Relaxed crystal structures

K2VO2(AsO4) (Pmc21), relaxed in r2SCAN:
{"group": "Pmc2_1", "cell": {"a": 5.428, "b": 5.398, "c": 10.559}, "sites": [["K", "2a", 0, 0.9471, 0.396], ["K", "2b", 0.5, 0.9513, 0.1114], ["V", "2a", 0, 0.4762, 0.161], ["As", "2b", 0.5, 0.4806, 0.3486], ["O", "2a", 0, 0.1732, 0.1491], ["O", "2a", 0, 0.6105, 0.0229], ["O", "2b", 0.5, 0.1751, 0.3529], ["O", "2b", 0.5, 0.6453, 0.4788], ["O", "4c", 0.2595, 0.5903, 0.2524]]}

Cs2VO2(AsO4) (Pmc21), relaxed in r2SCAN:
{"group": "Pmc2_1", "cell": {"a": 5.57, "b": 5.76, "c": 12.103}, "sites": [["Cs", "2a", 0, 0.9382, 0.397], ["Cs", "2b", 0.5, 0.9443, 0.1049], ["V", "2a", 0, 0.467, 0.1707], ["As", "2b", 0.5, 0.4719, 0.3354], ["O", "2a", 0, 0.1861, 0.1497], ["O", "2a", 0, 0.6082, 0.0543], ["O", "2b", 0.5, 0.1872, 0.3485], ["O", "2b", 0.5, 0.6465, 0.4424], ["O", "4c", 0.2611, 0.5585, 0.2496]]}

Tl2VO2(AsO4) (Pmc21), relaxed in r2SCAN:
{"group": "Pmc2_1", "cell": {"a": 5.475, "b": 5.684, "c": 10.718}, "sites": [["Tl", "2a", 0, 0.9713, 0.396], ["Tl", "2b", 0.5, 0.9774, 0.1122], ["V", "2a", 0, 0.4825, 0.1621], ["As", "2b", 0.5, 0.4829, 0.3467], ["O", "2a", 0, 0.1944, 0.1447], ["O", "2a", 0, 0.6192, 0.0285], ["O", "2b", 0.5, 0.1911, 0.3503], ["O", "2b", 0.5, 0.6404, 0.475], ["O", "4c", 0.2596, 0.582, 0.2526]]}

Rb2VO2(AsO4) (C2), relaxed in r2SCAN:
{"group": "C2", "cell": {"a": 11.27, "b": 11.891, "c": 5.44, "beta": 90.32}, "sites": [["Rb", "2a", 0, 0.91, 0], ["Rb", "2a", 0, 0.3349, 0], ["Rb", "2b", 0, 0.1271, 0.5], ["Rb", "2b", 0, 0.6979, 0.5], ["V", "4c", 0.2818, 0.0967, -0.0036], ["As", "4c", 0.2787, 0.9291, 0.4973], ["O", "4c", 0.1383, 0.116, 0.9972], ["O", "4c", 0.3528, 0.2161, 0.0049], ["O", "4c", 0.1326, 0.9233, 0.4967], ["O", "4c", 0.3578, 0.8138, 0.5068], ["O", "4c", 0.3314, 0.0189, 0.7298], ["O", "4c", 0.3312, 1.0103, 0.2515]]}

K2VO2(AsO4) (C2), relaxed in r2SCAN:
{"group": "C2", "cell": {"a": 11.04, "b": 11.254, "c": 5.386, "beta": 94.6}, "sites": [["K", "2a", 0, 0.905, 0], ["K", "2a", 0, 0.3176, 0], ["K", "2b", 0, 0.1142, 0.5], ["K", "2b", 0, 0.6987, 0.5], ["V", "4c", 0.2841, 0.0893, -0.023], ["As", "4c", 0.2805, 0.9174, 0.4808], ["O", "4c", 0.1369, 0.1072, 0.9639], ["O", "4c", 0.3549, 0.2145, 0.0352], ["O", "4c", 0.1308, 0.9137, 0.4608], ["O", "4c", 0.359, 0.7966, 0.5466], ["O", "4c", 0.3348, 0.0294, 0.6899], ["O", "4c", 0.3337, 0.9799, 0.2119]]}

Rb2VO2(AsO4) (P21), relaxed in r2SCAN:
{"group": "P2_1", "cell": {"a": 5.008, "b": 5.928, "c": 13.319, "beta": 90.31}, "sites": [["Rb", "2a", 0.2157, 0.6981, 0.6005], ["Rb", "2a", 0.7043, 0.76, 0.8917], ["V", "2a", 0.6655, 0.1901, 0.6673], ["As", "2a", 0.1756, 0.2556, 0.8158], ["O", "2a", 0.7154, 0.4218, 0.6041], ["O", "2a", 0.7417, 0.975, 0.5968], ["O", "2a", 0.2145, 0.5315, 0.8209], ["O", "2a", 0.2617, 0.0943, 0.9109], ["O", "2a", 0.8432, 0.1918, 0.7866], ["O", "2a", 0.3188, 0.1537, 0.7041]]}

K2VO2(AsO4) (P21), relaxed in r2SCAN:
{"group": "P2_1", "cell": {"a": 4.915, "b": 5.701, "c": 12.868, "beta": 90.41}, "sites": [["K", "2a", 0.2105, 0.695, 0.5998], ["K", "2a", 0.6828, 0.7577, 0.8901], ["V", "2a", 0.6651, 0.1822, 0.664], ["As", "2a", 0.1733, 0.2559, 0.8171], ["O", "2a", 0.7178, 0.4263, 0.6015], ["O", "2a", 0.7453, 0.9624, 0.5895], ["O", "2a", 0.2051, 0.5441, 0.8159], ["O", "2a", 0.2747, 0.1009, 0.9177], ["O", "2a", 0.8363, 0.1787, 0.7902], ["O", "2a", 0.3124, 0.142, 0.7016]]}

Rb2VO2(AsO4) (P-1), relaxed in r2SCAN:
{"group": "P-1", "cell": {"a": 5.017, "b": 5.919, "c": 13.45, "alpha": 91.36, "beta": 90.79, "gamma": 90.4}, "sites": [["Rb", "2i", 0.2167, 0.7454, 0.5989], ["Rb", "2i", 0.7124, 0.8184, 0.8865], ["V", "2i", 0.6689, 0.2402, 0.6657], ["As", "2i", 0.1829, 0.3127, 0.8126], ["O", "2i", 0.718, 0.4711, 0.6043], ["O", "2i", 0.7422, 0.0235, 0.5947], ["O", "2i", 0.2211, 0.5896, 0.8166], ["O", "2i", 0.2712, 0.1572, 0.9069], ["O", "2i", 0.8503, 0.2453, 0.7837], ["O", "2i", 0.3239, 0.2038, 0.7024]]}

Cs2VO2(AsO4) (P21/m), relaxed in r2SCAN:
{"group": "P2_1/m", "cell": {"a": 5.735, "b": 5.574, "c": 12.161, "beta": 91.31}, "sites": [["Cs", "2e", 0.9397, 0.25, 0.3993], ["Cs", "2e", 0.9243, 0.75, 0.1053], ["V", "2e", 0.4592, 0.25, 0.1724], ["As", "2e", 0.4644, 0.75, 0.3359], ["O", "2e", 0.177, 0.25, 0.1485], ["O", "2e", 0.5992, 0.25, 0.0575], ["O", "2e", 0.1783, 0.75, 0.3447], ["O", "2e", 0.6391, 0.75, 0.4444], ["O", "4f", 0.5519, 0.5117, 0.251]]}

Cs2VO2(AsO4) (Pmc21), relaxed in LDA:
{"group": "Pmc2_1", "cell": {"a": 5.49, "b": 5.547, "c": 11.621}, "sites": [["Cs", "2a", 0, 0.9354, 0.397], ["Cs", "2b", 0.5, 0.943, 0.1019], ["V", "2a", 0, 0.4639, 0.1657], ["As", "2b", 0.5, 0.4677, 0.3359], ["O", "2a", 0, 0.1717, 0.149], ["O", "2a", 0, 0.5999, 0.042], ["O", "2b", 0.5, 0.1719, 0.3457], ["O", "2b", 0.5, 0.6431, 0.4492], ["O", "4c", 0.2603, 0.5625, 0.2465]]}
